Relaxed structures from a DFT study of the aqueous equilibrium [In(NH3)3(H2O)3]³⁺ + NH3 ⇌ [In(NH3)4(H2O)2]³⁺ + H2O

They can include metastable forms and fragments. Learned potentials proposed many of the starting structures.

A dissolved species (16 H, 1 In, 4 N and 2 O atoms, charge +3, singlet), relaxed in B3LYP-D4 in a continuum of water:
23
pbc="F F F"
In -0.046 -0.024 -0.025
N 0.683 1.52 1.43
H 1.467 2.057 1.047
H -0.052 2.19 1.676
H 1.008 1.094 2.304
N -0.404 -1.674 -1.496
H 0.251 -1.624 -2.283
H -1.35 -1.642 -1.888
H -0.287 -2.596 -1.064
N -1.751 -0.64 1.307
H -1.996 -1.627 1.18
H -1.526 -0.512 2.299
H -2.598 -0.094 1.12
N -1.075 1.513 -1.308
H -1.888 1.123 -1.795
H -1.408 2.312 -0.76
H -0.445 1.884 -2.027
O 1.231 -1.597 1.071
O 1.893 0.326 -1.232
H 2.093 -1.801 0.669
H 1.414 -1.418 2.009
H 2.697 -0.03 -0.817
H 2.09 1.26 -1.417

A dissolved species (14 H, 1 In, 4 N and 1 O atoms, charge +3, singlet), relaxed in B3LYP-D4 in a continuum of water:
20
pbc="F F F"
In 0.01 -0.001 -0.033
N 0.108 1.124 -1.972
H -0.778 1.074 -2.486
H 0.317 2.116 -1.824
H 0.837 0.75 -2.589
N -0.444 -1.939 -0.954
H -1.179 -2.44 -0.443
H -0.758 -1.839 -1.926
H 0.386 -2.542 -0.962
N -1.622 1.172 0.843
H -2.411 0.571 1.105
H -1.31 1.652 1.694
H -1.98 1.887 0.201
N 2.073 0.463 0.552
H 2.489 1.191 -0.039
H 2.674 -0.366 0.481
H 2.123 0.792 1.522
O 0.031 -1.222 1.944
H 0.209 -0.708 2.75
H -0.774 -1.734 2.135

A dissolved species (16 H, 1 In, 4 N and 2 O atoms, charge +3, singlet), relaxed in B3LYP-D4 in a continuum of water:
23
pbc="F F F"
In -0.011 0.018 -0.028
N 0.573 -0.284 -2.179
H -0.216 -0.122 -2.813
H 0.901 -1.241 -2.345
H 1.326 0.346 -2.472
N -1.385 1.779 -0.293
H -2.294 1.507 -0.681
H -0.988 2.481 -0.926
H -1.568 2.249 0.599
N 1.742 1.336 0.44
H 1.961 1.967 -0.337
H 2.59 0.795 0.636
H 1.561 1.92 1.263
N -1.661 -1.494 -0.165
H -1.3 -2.417 -0.424
H -2.358 -1.233 -0.87
H -2.158 -1.603 0.724
O -0.391 0.126 2.243
O 1.293 -1.805 0.508
H 0.219 -0.399 2.788
H 2.248 -1.7 0.364
H -1.283 -0.113 2.545
H 1.2 -2.116 1.424

A dissolved species (16 H, 1 In, 4 N and 2 O atoms, charge +3, singlet), relaxed in B3LYP-D4 in a continuum of water:
23
pbc="F F F"
In -0.039 0.012 -0.011
N 1.426 -0.132 1.682
H 2.396 -0.165 1.352
H 1.351 0.67 2.316
H 1.271 -0.975 2.243
N 0.209 -2.159 -0.545
H 1.195 -2.395 -0.694
H -0.14 -2.776 0.195
H -0.293 -2.407 -1.404
N -1.804 -0.182 1.372
H -1.747 -1.033 1.941
H -1.864 0.609 2.021
H -2.693 -0.22 0.864
N -1.31 0.526 -1.783
H -0.764 0.957 -2.536
H -2.046 1.192 -1.528
H -1.773 -0.298 -2.18
O 1.712 0.569 -1.411
O -0.055 2.291 0.33
H 1.704 0.123 -2.275
H 2.611 0.444 -1.063
H 0.001 2.586 1.254
H 0.652 2.765 -0.14

A dissolved species with 12 outer waters (40 H, 1 In, 4 N and 14 O atoms, charge +3, singlet), relaxed in B3LYP-D4 in a continuum of water:
59
pbc="F F F"
In 0.124 0.414 -0.198
N 0.674 0.137 -2.367
H -0.04 0.602 -2.944
H 0.709 -0.854 -2.639
H 1.588 0.543 -2.587
N -1.026 2.315 -0.513
H -1.224 2.45 -1.51
H -0.481 3.121 -0.18
H -1.929 2.297 -0.021
N 2.042 1.47 0.299
H 2.762 1.264 -0.409
H 2.413 1.182 1.208
H 1.892 2.487 0.335
N -1.628 -0.955 -0.534
H -1.335 -1.772 -1.075
H -2.389 -0.495 -1.055
H -2.026 -1.308 0.339
O -0.352 0.664 2.011
O 1.176 -1.502 0.513
H 0.29 0.15 2.556
H 1.933 -1.769 -0.077
H -1.267 0.382 2.283
H 1.536 -1.344 1.425
O -2.883 -2.707 2.134
H -2.025 -3.068 1.792
H -3.56 -3.021 1.517
O 1.737 -0.781 3.035
H 2.522 -0.188 3.149
H 1.747 -1.402 3.778
O -2.865 -0.058 2.607
H -3.155 0.098 3.518
H -2.925 -1.04 2.459
O -3.721 1.742 0.707
H -3.502 1.081 1.407
H -4.448 2.274 1.065
O 3.853 0.914 3.236
H 3.61 1.852 3.298
H 4.481 0.872 2.497
O -1.74 1.587 -3.431
H -2.54 1.28 -2.944
H -2.07 1.965 -4.258
O 3.026 -2.144 -1.309
H 2.404 -2.482 -2
H 3.662 -2.857 -1.144
O -3.773 0.683 -1.803
H -3.882 1.098 -0.912
H -4.652 0.376 -2.069
O 1.043 -2.802 -3.058
H 0.458 -3.505 -2.735
H 1.25 -3.049 -3.973
O 3.772 0.461 -1.906
H 4.725 0.565 -2.04
H 3.635 -0.497 -1.727
O 1.031 4.319 0.439
H 1.322 5.041 -0.139
H 0.953 4.725 1.317
O -0.472 -3.644 1.237
H 0.105 -2.917 0.91
H -0.564 -4.252 0.488
